Relaxed structures: amorphous SiO2/HfO2 with an oxide layer of 75% V and 25% Al

Each slab has the added oxide between SiO2 below and HfO2 above. Learned potentials melted, quenched and relaxed it. DFT then relaxed only its middle, for up to 12 steps.

A slab (Al2Hf24O114Si24V6), relaxed in r2SCAN:
170
Lattice="10.5 0 0 0 10.5 0 0 0 30" pbc="T T F"
O 3.533 9.895 5.4
O 1.272 0.677 5.489
O 3.287 2.171 5.455
O 3.229 7.18 5.749
O 9.991 2.781 5.843
Si 2.821 0.724 6.003
O 2.45 4.68 5.966
O 5.011 3.895 6.143
O 9.232 0.253 6.192
Si 0.002 1.269 6.25
O 7.404 2.807 6.299
Si 3.462 3.5 6.362
Si 3.416 8.642 6.43
Si 2.376 6.126 6.66
Si 8.826 3.444 6.77
O 0.836 6.633 6.822
O 8.62 5.064 6.869
Si 6.089 3.212 7.147
O 1.993 8.897 7.226
O 7.237 9.408 7.317
O 4.726 8.61 7.363
Si 8.752 9.887 7.491
O 3.221 0.674 7.609
O 6.768 6.92 7.563
O 9.786 8.64 7.664
O 0.48 1.343 7.809
Si 0.744 7.982 7.753
O 5.498 1.942 7.969
O 3.233 3.182 7.962
Si 7.53 5.58 7.985
Si 6.188 8.374 7.981
O 6.457 4.384 8.198
O 3.021 6.167 8.175
O 9.069 2.975 8.312
Si 3.953 1.817 8.511
O 8.807 0.345 8.81
Si 9.789 1.639 8.869
O 8.351 5.856 9.338
O 1.178 7.537 9.287
O 5.935 8.559 9.585
Si 2.465 6.572 9.652
O 3.892 1.792 10.094
O 10.282 1.902 10.346
O 3.674 7.354 10.421
O 2.094 5.267 10.552
Si 4.764 8.502 10.729
Si 8.528 5.837 10.918
O 3.92 9.868 10.88
Si 3.483 0.831 11.32
O 9.971 6.466 11.266
O 1.903 0.945 11.538
O 8.39 4.366 11.574
O 7.438 6.822 11.597
Si 0.596 1.863 11.713
O 5.865 3.782 12.014
O 0.892 3.395 12.135
Si 1.924 4.708 12.091
O 5.528 8.389 12.162
O 8.104 9.287 12.434
Si 7.032 8.023 12.588
O 10.187 0.857 12.693
O 4.192 1.434 12.668
Si 7.318 3.812 12.672
Si 0.013 6.849 12.74
O 3.252 4.212 12.79
O 1.375 6.009 12.928
O 0.037 8.486 12.865
Al 4.595 3.196 12.984
O 7.679 2.375 13.278
V 9.494 9.917 13.343
O 9.492 6.271 13.851
O 7.292 4.856 13.951
O 7.183 7.499 14.125
O 3.149 9.888 14.264
O 8.399 0.225 14.505
Si 8.023 6.155 14.508
O 5.737 0.138 14.613
V 3.882 0.745 14.557
Al 6.937 1.487 14.565
O 5.228 2.743 14.631
O 2.439 1.949 14.788
O 10.408 9.628 15.029
O 0.722 3.885 15.756
Si 1.401 2.421 15.96
O 0.484 7.023 15.988
O 4.978 8.398 16.036
O 8.347 6.002 16.099
O 4.281 0.876 16.333
O 7.427 1.768 16.294
V 0.598 8.664 16.309
O 0.233 1.401 16.396
Hf 9.033 0.249 16.498
Hf 4.68 3.083 16.548
V 5.585 9.791 16.454
O 3.842 5.032 16.628
O 7.262 9.583 16.692
Hf 10.319 5.262 16.825
O 2.172 9.039 16.882
O 6.333 4.138 17.073
O 2.536 2.668 17.189
O 10.007 9.14 17.503
O 8.976 3.944 17.775
O 1.548 5.56 17.962
Hf 7.58 5.585 18.008
V 3.214 5.569 18.083
Hf 7.446 2.583 18.189
O 4.952 9.749 18.298
O 8.652 0.894 18.431
O 5.087 2.303 18.439
O 9.507 6.432 18.488
O 3.909 7.082 18.701
Hf 2.921 8.98 18.728
O 6.74 7.004 18.997
Hf 2.692 2.304 19.141
O 3.598 4.254 19.174
O 2.812 0.389 19.302
O 7.039 4.214 19.514
O 1.382 8.129 19.587
O 0.926 3.014 19.682
Hf 5.129 0.302 20.049
O 6.724 1.593 20.092
Hf 10.257 7.326 20.168
Hf 8.353 0.315 20.34
Hf 5.331 3.782 20.345
Hf 5.46 7.552 20.318
O 6.609 9.459 20.438
V 0.283 4.247 20.722
O 1.395 5.416 20.715
O 4.039 9.006 20.704
O 4.056 2.138 20.799
O 9.398 5.346 20.811
O 9.301 8.974 20.757
O 9.23 1.964 20.938
O 4.795 5.636 20.854
O 0.125 0.284 22.473
O 5.374 0.294 22.459
O 0.127 3.786 22.476
O 5.375 3.791 22.459
O 0.127 7.288 22.476
O 5.376 7.293 22.456
O 2.847 0.288 22.654
O 8.099 0.298 22.666
O 2.849 3.791 22.657
O 8.101 3.794 22.664
O 2.846 7.291 22.653
O 8.103 7.296 22.665
Hf 3.966 2.041 22.94
Hf 3.965 5.543 22.94
Hf 3.965 9.041 22.938
Hf 9.217 2.044 22.96
Hf 9.218 5.544 22.96
Hf 9.217 9.047 22.959
Hf 6.626 0.296 24.048
Hf 6.627 3.795 24.047
Hf 6.627 7.296 24.044
Hf 1.385 0.287 24.053
Hf 1.386 3.788 24.055
Hf 1.385 7.289 24.055
O 0.094 2.038 24.428
O 5.336 2.048 24.416
O 0.09 5.537 24.433
O 5.334 5.548 24.414
O 0.09 9.044 24.432
O 5.335 9.046 24.412
O 2.537 2.038 24.472
O 7.777 2.047 24.482
O 2.533 5.542 24.472
O 7.775 5.546 24.477
O 2.534 9.036 24.472
O 7.774 9.047 24.478

A slab (Al2Hf24O114Si24V6), relaxed in r2SCAN:
170
Lattice="10.5 0 0 0 10.5 0 0 0 30" pbc="T T F"
O 6.418 1.572 5.475
O 6.151 4.342 5.501
O 4.098 6.416 5.476
O 1.29 6.825 5.521
O 8.534 3.008 5.648
O 9.166 7.465 5.621
O 7.341 9.453 5.782
O 0.769 2.7 6.047
Si 6.956 3.012 6.045
O 4.811 10.078 6.04
O 10.021 4.987 6.11
Si 5.498 5.743 6.109
O 6.619 6.899 6.053
Si 6.309 0.128 6.235
Si 2.75 7.057 6.215
Si 10.364 6.546 6.251
Si 7.791 7.989 6.335
O 2.774 8.665 6.446
O 2.642 0.963 6.505
Si 9.867 3.431 6.456
Si 3.431 10.082 6.869
Si 2.055 2.389 7.003
O 3.116 3.634 7.024
O 5.06 5.32 7.615
O 2.64 6.227 7.609
O 6.863 2.955 7.678
O 6.517 0.387 7.82
O 10.346 6.828 7.862
O 8.091 8.083 7.943
O 9.66 3.035 8.03
Si 3.524 4.917 7.968
O 3.594 10.123 8.476
O 1.585 2.335 8.562
Si 6.589 1.735 8.705
Si 9.029 7.041 8.782
O 8.13 5.674 8.956
Si 0.189 2.766 9.259
O 5.205 2.084 9.466
O 3.353 4.675 9.543
O 7.666 1.39 9.87
Si 3.351 9.861 10.031
O 0.167 4.133 10.153
O 10.377 1.548 10.278
O 5.851 4.703 10.313
Si 7.269 5.443 10.319
O 9.504 7.515 10.257
O 4.208 8.534 10.444
O 1.794 9.556 10.407
O 6.842 6.956 10.732
Si 4.315 4.77 10.84
O 3.726 0.654 10.966
Si 4.766 1.9 11.025
O 7.118 9.597 11.224
Si 7.408 0.69 11.324
O 8.243 4.543 11.282
O 4.146 3.308 11.592
Si 9.853 4.366 11.552
O 3.953 6.148 11.673
O 6.071 1.438 11.901
Si 10.236 1.45 11.893
Si 9.707 7.321 11.868
Si 4.079 7.791 11.901
Si 6.938 8.113 11.852
Si 1.467 9.412 11.999
O 8.742 0.881 12.226
O 10.255 5.812 12.192
O 10.232 3.018 12.426
O 0.283 8.395 12.351
O 0.885 0.409 12.467
O 8.306 7.687 12.645
O 2.829 8.644 12.595
O 5.516 8.057 12.662
O 8.285 3.651 14.825
O 3.596 6.899 14.766
O 5.818 5.947 16.081
V 4.4 7.002 16.116
V 8.528 2.862 16.164
O 10.127 2.203 16.292
O 7.213 1.561 16.488
O 4.828 8.643 16.544
O 0.962 5.593 16.622
O 1.341 8.436 16.66
O 2.361 3.341 17.222
O 2.271 0.386 17.373
O 8.333 3.908 17.541
O 5.422 3.206 17.59
O 3.61 6.057 17.568
V 1.787 4.887 17.747
V 6.172 1.714 17.826
Hf 0.897 2.005 17.82
V 1.333 9.521 17.804
Hf 5.796 5.235 17.909
O 4.981 0.466 18.023
Al 5.748 9.027 18.006
O 10.33 10.468 18.015
O 7.264 9.932 18.348
O 5.724 7.176 18.541
O 0.428 3.876 18.649
O 7.178 2.027 19.308
O 2.283 8.95 19.343
O 7.156 4.981 19.438
O 2.001 5.839 19.453
Hf 8.855 10.296 19.511
O 9.725 1.813 19.585
Hf 8.887 3.727 19.567
O 10.183 8.496 19.633
O 4.739 9.041 19.596
O 1.925 1.589 19.652
Hf 3.796 7.079 19.664
Hf 3.65 0.356 19.802
O 4.567 5.1 19.8
O 9.647 5.758 19.79
O 4.506 2.174 19.951
O 7.902 8.526 20.226
V 9.203 7.232 20.512
Al 3.933 3.659 20.606
Hf 1.015 5.32 21.118
Hf 1.192 8.889 21.14
Hf 0.707 1.789 21.176
Hf 6.303 1.926 21.186
Hf 6.292 5.332 21.204
Hf 6.187 8.993 21.184
O 10.371 10.459 21.247
O 5.119 0.217 21.327
O 10.375 3.676 21.251
O 5.271 7.141 21.256
O 7.652 0.239 21.44
O 7.768 3.553 21.492
O 2.453 3.76 21.503
O 2.57 7.202 21.497
O 2.492 10.497 21.57
O 7.91 6.695 21.657
O 10.477 7.163 21.717
O 5.235 3.662 21.787
O 1.381 1.855 23.242
O 6.631 1.855 23.245
O 1.381 5.357 23.242
O 6.631 5.356 23.244
O 1.382 8.855 23.242
O 6.631 8.853 23.244
O 3.91 1.854 23.44
O 9.158 1.852 23.444
O 3.91 5.353 23.439
O 9.159 5.352 23.443
O 3.909 8.855 23.439
O 9.159 8.853 23.441
Hf 2.798 0.105 23.726
Hf 8.048 0.1 23.729
Hf 2.798 3.605 23.725
Hf 8.047 3.601 23.73
Hf 2.797 7.104 23.724
Hf 8.047 7.102 23.73
Hf 0.134 1.852 24.829
Hf 5.383 1.853 24.83
Hf 0.134 5.351 24.829
Hf 5.384 5.353 24.83
Hf 0.136 8.851 24.828
Hf 5.383 8.853 24.829
O 1.431 0.104 25.199
O 6.68 0.102 25.202
O 1.43 3.604 25.198
O 6.679 3.605 25.203
O 1.431 7.104 25.201
O 6.68 7.104 25.204
O 4.238 0.105 25.251
O 9.489 0.101 25.255
O 4.238 3.605 25.253
O 9.489 3.602 25.257
O 4.239 7.104 25.251
O 9.491 7.102 25.254

A slab (Al2Hf24O114Si24V6), relaxed in r2SCAN:
170
Lattice="10.5 0 0 0 10.5 0 0 0 30" pbc="T T F"
O 2.559 4.74 5.423
O 4.433 6.752 5.436
O 5.259 4.156 5.492
O 10.474 4.151 5.76
Si 4.066 5.213 5.87
O 2.59 8.597 5.869
O 5.133 9.379 5.932
O 5.955 1.586 5.977
O 10.284 9.016 6.147
O 7.864 3.404 6.17
Si 4.122 8.143 6.276
Si 6.244 3.152 6.357
Si 1.242 4.993 6.374
O 0.971 6.608 6.406
O 7.634 10.082 6.434
Si 6.064 0.06 6.591
Si 1.165 8.214 6.577
Si 9.262 3.897 6.835
Si 8.955 9.348 7.073
O 3.843 5.244 7.469
O 9.126 5.378 7.476
O 8.441 7.936 7.647
O 5.896 3.523 7.903
O 1.379 4.453 7.926
O 4.256 7.725 7.874
O 9.848 2.943 8.049
O 5.434 0.229 8.091
O 1.408 8.662 8.11
O 6.817 6.023 8.25
Si 8.358 6.497 8.326
O 9.446 10.3 8.287
Si 3.867 6.323 8.663
Si 0.545 3.571 9.023
Si 6.134 4.733 8.964
O 2.454 6.551 9.362
Si 1.911 8.063 9.547
Si 5.796 0.261 9.659
O 1.356 2.364 9.662
O 4.839 5.501 9.659
Si 8.834 0.006 9.829
O 7.351 0.723 9.774
O 8.808 6.43 9.864
O 0.068 4.565 10.154
O 3.171 8.853 10.212
O 4.622 1.229 10.316
O 7.056 4.509 10.308
O 5.682 9.293 10.413
O 9.866 0.934 10.668
O 0.788 7.934 10.683
O 8.605 9.134 10.667
Si 0.728 1.715 11.02
Si 7.969 5.663 11.054
Si 4.379 8.89 11.293
O 1.95 0.717 11.362
Si 3.54 1.04 11.524
Si 10.487 4.479 11.766
O 7.349 6.991 11.805
O 0.446 2.938 12.085
O 8.934 4.839 12.074
Si 8.325 8.308 12.054
Si 0.672 7.317 12.186
O 4.084 10.183 12.25
O 0.914 5.707 12.319
O 4.325 7.834 12.53
O 9.693 7.673 12.643
O 3.56 2.172 12.664
O 1.712 8.16 13.133
O 7.841 9.317 13.211
V 3.236 8.595 13.834
O 4.358 4.6 14.226
V 3.617 1.461 14.3
O 9.243 0.844 14.368
O 3.026 10.241 14.523
O 5.213 1.47 14.618
Si 8.374 9.969 14.625
O 3.38 7.63 15.138
O 2.82 2.582 15.241
O 0.102 3.007 15.201
O 7.043 10.333 15.466
Si 9.543 1.894 15.614
O 9.328 9.066 15.556
V 4.886 4.77 15.712
O 5.983 6.155 15.733
O 8.088 2.49 16.028
Al 1.498 3.614 16.01
O 1.254 5.35 16.109
Hf 6.467 1.458 16.376
O 5.425 3.293 16.504
O 8.55 6.094 16.52
O 10.162 1.056 16.913
O 3.642 5.043 16.904
V 7.006 6.452 17.13
O 4.508 1.033 17.225
O 0.79 7.784 17.178
Hf 2.76 6.973 17.27
Hf 10.236 9.465 17.296
Hf 10.346 5.853 17.435
O 6.885 8.088 17.432
O 3.059 9.216 17.381
O 1.941 2.912 17.597
Hf 3.933 2.904 18.114
O 7.247 0.73 18.169
O 10.085 4.058 18.218
V 3.78 10.355 18.357
O 6.437 5.492 18.455
O 4.285 7.202 18.502
Al 7.127 9.463 18.608
O 1.017 10.349 18.646
O 1.721 6.017 18.711
O 8.903 9.062 18.693
O 5.307 9.691 18.786
Hf 0.637 1.906 18.924
O 5.86 2.788 19.118
O 3.096 1.321 19.243
O 9.141 6.232 19.157
O 9.164 2.115 19.455
V 7.435 1.951 19.606
O 3.853 4.073 19.763
O 0.956 3.482 20.246
Hf 9.543 4.394 20.183
Hf 4.891 8.024 20.161
O 6.927 8.606 20.182
O 3.345 9.269 20.175
Hf 5.888 4.678 20.27
Hf 2.164 5.099 20.42
Hf 8.759 7.698 20.42
O 7.609 3.654 20.496
Hf 1.402 9.722 20.55
O 0.07 8.402 20.767
O 0.562 0.962 20.883
O 7.161 0.953 20.852
O 3.918 6.327 20.945
O 0.274 5.821 21.002
O 7.18 6.198 20.957
O 2.037 4.82 22.554
O 5.539 4.821 22.554
O 9.04 4.82 22.552
O 2.039 10.069 22.555
O 5.537 10.07 22.555
O 9.04 10.07 22.556
O 2.039 2.095 22.747
O 5.539 2.096 22.75
O 9.036 2.096 22.747
O 2.038 7.347 22.745
O 5.538 7.347 22.749
O 9.038 7.346 22.747
Hf 0.287 0.981 23.037
Hf 3.788 0.98 23.038
Hf 7.287 0.981 23.038
Hf 0.287 6.231 23.036
Hf 3.788 6.232 23.036
Hf 7.287 6.232 23.036
Hf 2.039 3.566 24.136
Hf 5.539 3.567 24.137
Hf 9.038 3.567 24.137
Hf 2.038 8.816 24.138
Hf 5.539 8.817 24.139
Hf 9.039 8.816 24.139
O 0.287 4.861 24.51
O 3.787 4.861 24.51
O 7.29 4.86 24.51
O 0.289 10.111 24.512
O 3.788 10.11 24.513
O 7.288 10.109 24.512
O 0.287 2.42 24.56
O 3.788 2.42 24.563
O 7.287 2.419 24.565
O 0.288 7.668 24.561
O 3.787 7.669 24.562
O 7.289 7.668 24.564

A slab (Al2Hf24O114Si24V6), relaxed in r2SCAN:
170
Lattice="10.5 0 0 0 10.5 0 0 0 30" pbc="T T F"
O 8.712 0.802 5.475
O 3.571 0.845 5.642
O 0.924 1.578 5.59
O 3.072 6.178 5.631
O 9.361 3.34 5.717
O 2.744 3.464 5.731
O 8.337 8.736 5.917
O 6.132 10.405 5.873
O 0.664 5.128 6.038
Si 9.87 1.815 6.055
O 8.807 6.131 6.127
O 4.128 8.732 6.101
Si 2.43 1.911 6.159
Si 7.721 10.218 6.219
Si 2.249 4.91 6.279
Si 4.583 10.281 6.4
Si 9.651 4.77 6.461
Si 3.612 7.319 6.687
Si 8.448 7.494 6.957
O 4.711 6.505 7.566
O 9.931 1.533 7.659
O 7.008 7.413 7.651
O 2.352 7.602 7.697
O 2.51 1.845 7.786
O 7.852 10.403 7.831
O 2.392 4.998 7.904
O 4.439 0.126 8.003
O 9.295 4.494 8.034
O 9.434 7.773 8.235
O 7.606 2.42 8.327
O 6.715 4.896 8.415
Si 6.062 6.389 8.426
Si 8.604 1.15 8.512
Si 2.115 6.365 8.736
Si 3.667 1.329 8.805
Si 7.96 3.932 8.786
O 4.771 2.489 9.181
O 0.682 6.49 9.457
Si 10.108 7.672 9.695
O 3.018 0.455 9.964
O 3.114 6.401 9.996
O 5.685 6.65 9.972
O 9.079 1.263 10.109
O 8.364 3.806 10.333
O 0.319 9.049 10.282
Si 4.781 2.841 10.816
Si 4.438 6.007 10.785
O 8.999 7.3 10.793
O 4.583 4.413 10.949
Si 9.145 2.588 11.081
O 6.202 2.369 11.379
Si 3.376 0.389 11.537
O 3.733 1.99 11.758
O 10.4 3.241 11.837
Si 0.788 9.336 11.822
O 4.548 9.901 12
O 6.753 7.752 12.085
O 1.96 10.392 12.126
Si 8.197 7.088 12.187
O 7.185 0.075 12.322
O 4.303 6.58 12.286
O 1.269 7.834 12.325
O 8.37 5.519 12.536
Al 6.081 9.269 12.541
Si 6.877 1.593 12.616
O 8.336 2.378 12.58
O 10.121 9.864 12.835
Hf 9.386 4.137 13.413
O 8.866 7.758 13.518
Si 4.085 6.157 13.808
Si 1.347 7.284 13.829
O 0.684 5.737 13.934
O 6.072 1.796 14.034
Si 9.684 8.995 14.14
O 3.91 4.62 14.159
O 2.843 7.053 14.374
O 6.298 9.118 14.394
O 5.395 6.591 14.694
O 7.979 3.995 14.786
O 0.537 8.301 14.784
O 4.095 10.312 15.018
O 0.199 3.546 15.108
V 4.898 1.143 15.271
O 8.904 9.741 15.319
V 6.285 7.827 15.454
V 0.938 4.924 15.568
O 3.74 2.307 15.652
Al 3.961 4.037 15.8
O 7.883 7.224 16.057
Hf 7.245 3.232 16.405
O 2.395 4.677 16.39
O 8.604 1.825 16.478
O 10.365 5.946 16.471
O 6.061 1.171 16.704
O 5.429 4.315 16.742
O 5.537 8.342 16.828
Hf 8.056 0.082 16.868
V 8.777 6.255 17.191
O 0.955 1.339 17.387
O 8.308 4.684 17.451
O 6.853 9.953 18.533
O 9.317 10.456 18.458
O 6.893 2.902 18.57
O 6.793 6.482 18.564
O 9.318 7.049 18.6
V 0.228 1.255 18.782
O 9.872 2.74 18.838
O 4.282 2.927 18.777
O 4.283 6.436 18.759
O 1.412 6.907 18.76
O 4.291 10.02 18.754
Hf 5.527 4.729 18.895
O 1.258 9.625 18.923
Hf 5.532 1.239 18.993
Hf 5.544 8.193 18.991
V 0.635 8.167 19.546
O 1.733 1.37 19.952
O 1.835 4.627 20.085
Hf 8.348 3.025 20.188
Hf 2.864 6.317 20.201
Hf 8.106 6.388 20.244
Hf 2.927 10.031 20.213
Hf 8.17 10.065 20.223
Hf 2.904 3.03 20.26
O 6.949 4.69 20.344
O 6.956 1.21 20.416
O 7.032 8.238 20.415
O 4.237 8.269 20.622
O 9.63 8.322 20.636
O 9.493 1.147 20.743
O 4.221 1.171 20.691
O 4.307 4.723 20.668
O 9.4 4.783 20.686
O 1.746 8.152 20.853
O 3.106 2.966 22.331
O 8.36 2.984 22.331
O 3.111 6.455 22.337
O 8.363 6.484 22.329
O 3.105 9.979 22.34
O 8.357 9.973 22.339
O 0.383 2.977 22.533
O 5.635 2.975 22.519
O 0.39 6.478 22.529
O 5.636 6.471 22.52
O 0.384 9.975 22.545
O 5.63 9.976 22.535
Hf 4.514 1.227 22.821
Hf 9.771 1.227 22.823
Hf 4.515 4.722 22.815
Hf 9.77 4.73 22.816
Hf 4.522 8.221 22.818
Hf 9.77 8.225 22.828
Hf 1.854 2.973 23.92
Hf 7.099 2.979 23.911
Hf 1.854 6.469 23.922
Hf 7.104 6.475 23.911
Hf 1.855 9.973 23.928
Hf 7.102 9.977 23.919
O 3.145 1.226 24.297
O 5.952 1.232 24.344
O 8.39 1.233 24.285
O 0.701 4.728 24.349
O 3.144 4.713 24.291
O 5.949 4.726 24.34
O 8.391 4.734 24.282
O 3.146 8.217 24.285
O 5.955 8.223 24.343
O 8.394 8.226 24.295
O 0.704 1.228 24.353
O 0.706 8.219 24.359

A slab (Al2Hf24O114Si24V6), relaxed in r2SCAN:
170
Lattice="10.5 0 0 0 10.5 0 0 0 30" pbc="T T F"
O 4.519 5.859 5.458
O 6.736 7.377 5.597
O 4.384 8.617 5.56
O 4.951 3.143 5.793
O 8.844 5.83 5.935
O 5.227 0.574 5.995
Si 5.155 7.275 5.981
O 8.979 3.137 6.134
O 2.621 10.382 6.247
O 0.638 4.596 6.392
Si 4.517 4.554 6.449
Si 8.043 7.101 6.532
Si 4.161 9.939 6.466
O 8.569 0.456 6.641
O 9.036 8.365 6.594
O 1.422 2.11 6.702
Si 9.541 4.578 6.651
Si 5.426 1.963 6.81
O 3.075 4.313 7.143
Si 8.461 1.982 7.156
Si 1.598 0.597 7.283
Si 1.624 3.633 7.256
O 6.899 2.22 7.375
Si 9.264 9.726 7.43
O 0.322 10.137 7.475
O 5.689 4.797 7.556
O 5.017 7.252 7.607
O 7.51 6.721 8.03
O 4.37 9.854 8.106
O 4.508 1.939 8.164
O 9.303 4.631 8.284
Si 6.006 6.187 8.328
O 9.339 2.092 8.537
O 2.257 0.732 8.761
O 1.1 3.578 8.809
Si 3.866 0.668 8.947
O 8.564 9.489 8.898
Si 10.008 3.449 9.169
O 2.972 7.458 9.587
O 0.244 8.31 9.64
O 5.915 5.91 9.901
Si 9.361 8.98 10.214
Si 1.477 7.55 10.309
O 4.078 0.665 10.54
O 9.599 3.494 10.713
O 0.974 6.103 10.829
O 8.377 7.936 10.935
Si 3.647 7.75 11.086
O 9.785 10.07 11.327
Si 5.645 5.669 11.471
O 1.613 0.734 11.599
O 2.172 8.311 11.61
O 4.181 6.35 11.688
O 4.769 8.765 11.66
Si 3.182 0.972 11.872
O 5.425 4.161 11.985
O 3.433 2.491 12.292
Si 9.848 3.303 12.305
O 6.866 6.336 12.312
Si 0.237 0.377 12.356
Si 0.605 5.795 12.389
Si 8.243 7.18 12.351
O 0.66 4.199 12.636
O 9.588 6.34 12.604
O 9.996 1.761 12.705
O 3.57 0.014 13.122
Si 4.352 3.557 13.069
O 8.67 3.911 13.217
Si 4.433 9.165 13.23
O 1.616 6.521 13.395
O 3.329 4.708 13.619
O 8.182 8.258 13.582
O 0.463 10.104 13.784
O 3.786 7.916 14.04
O 5.81 9.602 13.965
O 5.098 2.944 14.345
V 3.074 6.265 14.418
V 7.195 9.01 14.812
V 8.762 4.448 14.938
O 7.178 4.811 15.202
O 4.625 5.725 15.482
V 0.758 10.241 15.543
O 7.888 10.373 15.545
O 9.83 5.682 15.559
O 9.035 3.015 15.76
O 2.155 6.287 15.813
O 2.436 0.076 15.937
O 6.69 7.907 15.919
Hf 5.47 3.841 16.081
O 10.428 0.999 16.228
O 0.24 8.939 16.459
Al 0.687 5.872 16.745
Hf 8.447 1.368 16.834
O 3.832 8.469 16.923
O 6.772 2.511 17.076
Hf 5.175 6.855 17.106
O 3.744 3.545 17.231
O 0.774 4.294 17.395
V 3.242 9.942 17.422
O 6.204 5.104 17.557
O 4.448 0.381 18.103
O 0.945 6.983 18.191
O 8.644 10.197 18.307
O 8.986 2.292 18.591
O 5.987 8.08 18.568
O 1.974 9.735 18.604
O 1.937 2.083 18.664
O 4.156 6.224 18.68
Hf 10.453 8.835 18.655
V 3.281 3.233 18.847
O 8.829 4.764 18.821
O 8.745 7.733 18.752
Hf 7.051 3.756 18.913
Hf 0.108 3.724 19.091
O 5.106 2.901 19.186
Al 7.408 8.943 19.167
O 2.387 4.534 19.548
Hf 1.808 6.483 20.061
O 0.006 10.35 20.091
O 6.923 10.455 20.064
Hf 8.8 1.03 20.19
Hf 5.155 1.05 20.199
O 6.797 5.373 20.178
Hf 8.77 6.284 20.176
Hf 5.346 6.865 20.151
Hf 1.903 0.782 20.296
O 0.121 5.268 20.411
O 0.2 7.782 20.529
O 7.223 2.483 20.602
O 3.641 10.37 20.575
O 0.058 2.333 20.68
O 3.388 2.354 20.665
O 3.474 7.53 20.714
O 7.193 7.856 20.701
O 1.818 1.276 22.312
O 5.31 1.274 22.313
O 8.805 1.274 22.314
O 1.814 6.532 22.287
O 5.307 6.528 22.291
O 8.806 6.529 22.288
O 1.814 3.803 22.497
O 5.31 3.8 22.507
O 8.81 3.8 22.502
O 1.816 9.059 22.485
O 5.319 9.057 22.488
O 8.814 9.058 22.486
Hf 0.063 2.688 22.794
Hf 3.561 2.685 22.799
Hf 7.059 2.686 22.8
Hf 0.065 7.943 22.765
Hf 3.566 7.94 22.767
Hf 7.065 7.939 22.769
Hf 1.817 0.018 23.889
Hf 5.317 0.018 23.892
Hf 8.815 0.018 23.891
Hf 1.813 5.281 23.876
Hf 5.31 5.281 23.883
Hf 8.811 5.28 23.878
O 0.061 6.572 24.237
O 3.559 6.572 24.244
O 7.059 6.573 24.246
O 0.064 1.314 24.264
O 3.563 1.312 24.273
O 7.059 1.315 24.275
O 0.064 4.133 24.312
O 3.558 4.13 24.319
O 7.062 4.133 24.318
O 0.066 9.37 24.303
O 3.568 9.369 24.303
O 7.069 9.37 24.308
